Relaxed structures: amorphous Sn50In36Ga14 oxide

A learned potential made each cell by melting and quenching, and DFT then relaxed it at 0 K.

A cell of the glass, with its volume free (Ga5In13O63Sn18), relaxed in r2SCAN+rVV10:
99
Lattice="10.7704 0 0 0 10.7704 0 0 0 10.7704" pbc="T T T"
O 0.384 10.17 0.028
O 2.682 0.605 0.079
Sn 7.51 4.767 0.093
Sn 3.735 4.725 0.198
Ga 7.897 1.724 0.762
Sn 4.492 0.527 0.944
O 5.739 5.137 0.966
O 8.883 3.57 1.079
O 6.166 8.098 1.121
O 8.505 6.08 1.218
Sn 1.378 6.675 1.229
O 3.389 6.65 1.192
Ga 8 7.841 1.224
Sn 0.673 0.959 1.264
O 9.037 9.342 1.504
O 6.308 1.303 1.706
O 0.288 5.095 1.711
O 3.922 9.497 1.747
O 9.406 1.256 1.93
O 1.479 2.518 2.114
O 3.699 4.197 2.162
O 0.765 8.049 2.499
O 4.015 1.299 2.834
Sn 9.415 4.725 2.82
Sn 5.31 8.437 2.911
Sn 5.504 4.859 2.958
O 0.499 10.601 3.042
O 8.008 7.914 3.234
In 2.221 9.394 3.305
Sn 9.755 8.984 3.379
Ga 5.824 1.168 3.545
Sn 2.854 2.895 3.486
O 7.468 4.688 3.48
O 6.172 10.06 3.606
O 5.657 6.64 3.772
Sn 9.267 1.425 3.976
O 10.184 3.184 3.995
O 7.389 2.069 4.217
O 9.726 6.126 4.225
O 3.845 8.519 4.207
O 4.842 3.613 4.371
O 8.736 10.389 4.527
In 7.668 6.537 4.797
O 2.02 4.241 4.857
O 1.88 6.986 4.941
O 2.125 1.725 4.992
O 10.374 8.512 5.25
O 5.364 1.09 5.423
O 2.115 9.911 5.391
In 6.721 10.053 5.596
Sn 0.682 2.981 5.849
In 6.387 3.164 5.795
Sn 0.181 6.57 5.829
O 10.181 1.372 6.058
Sn 3.059 8.103 6.105
In 3.444 0.605 6.152
O 7.259 8.09 6.169
O 10.291 4.559 6.321
O 7.35 5.099 6.395
O 4.232 6.523 6.525
In 0.333 10.062 6.52
In 3.148 4.718 6.599
O 4.518 9.497 6.673
O 4.979 3.935 7.339
O 1.534 5.858 7.349
O 9.42 6.881 7.279
O 7.188 2.279 7.465
O 1.973 3.075 7.516
O 1.537 8.431 7.525
O 7.093 10.318 7.674
Sn 8.986 4.883 7.825
In 5.775 5.997 7.772
O 1.584 0.346 8.024
Sn 8.161 8.426 7.999
O 9.634 9.937 8.042
O 4.132 1.067 8.101
In 8.839 1.233 8.117
Sn 5.243 9.947 8.506
O 9.485 3.15 8.715
O 6.132 8.011 8.728
In 5.613 2.441 8.834
O 7.418 5.478 9.03
Ga 1.046 6.247 9.015
Sn 2.363 1.849 9.124
O 10.143 5.552 9.435
In 1.74 9.472 9.377
O 4.43 5.839 9.456
O 3.754 9.077 9.528
O 8.535 8.306 9.987
O 5.668 0.351 10.091
O 3.874 2.932 10.079
O 8.568 0.691 10.15
O 1.162 7.615 10.244
O 0.69 2.093 10.283
O 6.881 2.942 10.398
O 1.815 5.033 10.378
In 4.728 7.597 10.512
Ga 9.383 9.855 10.501
In 10.664 3.911 10.581

A cell of the glass, with its volume free (Ga5In13O63Sn18), relaxed in r2SCAN+rVV10:
99
Lattice="10.7791 0 0 0 10.7791 0 0 0 10.7791" pbc="T T T"
O 2.781 10.605 0.027
O 10.228 1.578 0.212
Sn 2.431 6.706 0.293
O 9.76 8.933 0.271
O 6.253 5.508 0.41
O 9.642 6.2 0.394
O 6.806 10.06 0.417
Sn 4.639 9.696 0.57
Sn 1.124 2.65 0.859
In 6.741 1.283 1.163
Sn 7.99 4.94 1.207
O 1.326 8.045 1.324
Sn 4.671 4.612 1.509
O 3.21 3.167 1.593
O 4.812 0.62 1.746
O 6.51 3.263 1.789
O 0.014 4.001 1.808
Sn 10.193 7.595 1.796
O 3.139 5.983 2.097
O 1.31 1.146 2.204
O 8.072 7.046 2.179
O 5.366 8.653 2.182
In 7.439 9.222 2.31
O 8.133 0.437 2.512
In 3.347 1.505 2.918
O 9.538 9.039 3.048
In 10.209 0.45 3.122
O 5.81 5.287 3.071
O 8.513 4.678 3.182
O 0.201 6.758 3.533
Sn 10.485 4.147 3.725
O 2.787 8.485 3.722
Sn 2.372 6.465 3.928
Ga 4.751 8.409 3.919
In 6.458 3.367 3.969
Sn 7.349 6.332 3.994
O 10.055 2.252 4.127
O 4.563 2.587 4.33
O 1.628 4.522 4.319
O 6.647 8.213 4.403
O 0.61 9.926 4.532
O 4.551 10.175 4.627
O 4.265 6.717 4.726
O 2.506 1.124 4.866
O 7.417 1.804 4.912
Sn 10.236 8.282 4.924
Sn 2.524 9.926 5.176
O 6.806 4.907 5.411
O 8.753 6.947 5.362
In 6.02 0.5 5.64
O 8.84 9.646 5.668
O 9.991 4.411 5.76
O 1.635 6.538 5.838
In 9.082 2.388 6.026
Sn 3.516 2.396 6.134
Ga 1.068 4.74 6.248
Ga 7.437 8.449 6.296
In 4.978 5.858 6.459
O 10.489 1.003 6.636
O 1.598 3.014 6.694
O 3.7 4.283 6.784
O 0.183 8.422 6.862
O 2.94 9.035 6.853
O 5.361 1.988 6.954
O 6.325 9.796 6.952
O 6.63 6.979 7.08
In 7.969 5.279 7.153
Sn 9.833 10.054 7.45
Sn 1.956 7.499 7.603
O 2.892 1.019 7.661
O 7.939 3.16 7.692
Sn 1.005 1.641 8.049
O 1.238 5.368 8.065
O 3.802 6.596 8.135
O 8.483 8.748 8.103
O 6.036 4.888 8.398
O 8.53 0.506 8.482
Ga 6.07 2.953 8.472
O 9.319 6.08 8.468
O 10.431 3.106 8.596
O 0.495 10.582 8.801
In 2.986 4.233 8.851
In 6.845 10.042 8.975
Ga 3.595 1.06 9.44
O 4.428 2.763 9.394
Sn 10.519 4.957 9.539
Sn 5.351 6.51 9.546
O 1.404 7.702 9.525
O 4.931 10.564 9.512
Sn 8.895 2.156 9.565
O 1.958 2.335 9.78
In 8.715 7.616 9.772
O 6.678 7.916 9.81
O 6.938 2.014 9.961
O 8.83 4.013 10.435
O 3.892 5.303 10.46
O 1.408 4.895 10.613
O 4.057 7.865 10.642
In 0.975 9.621 10.565
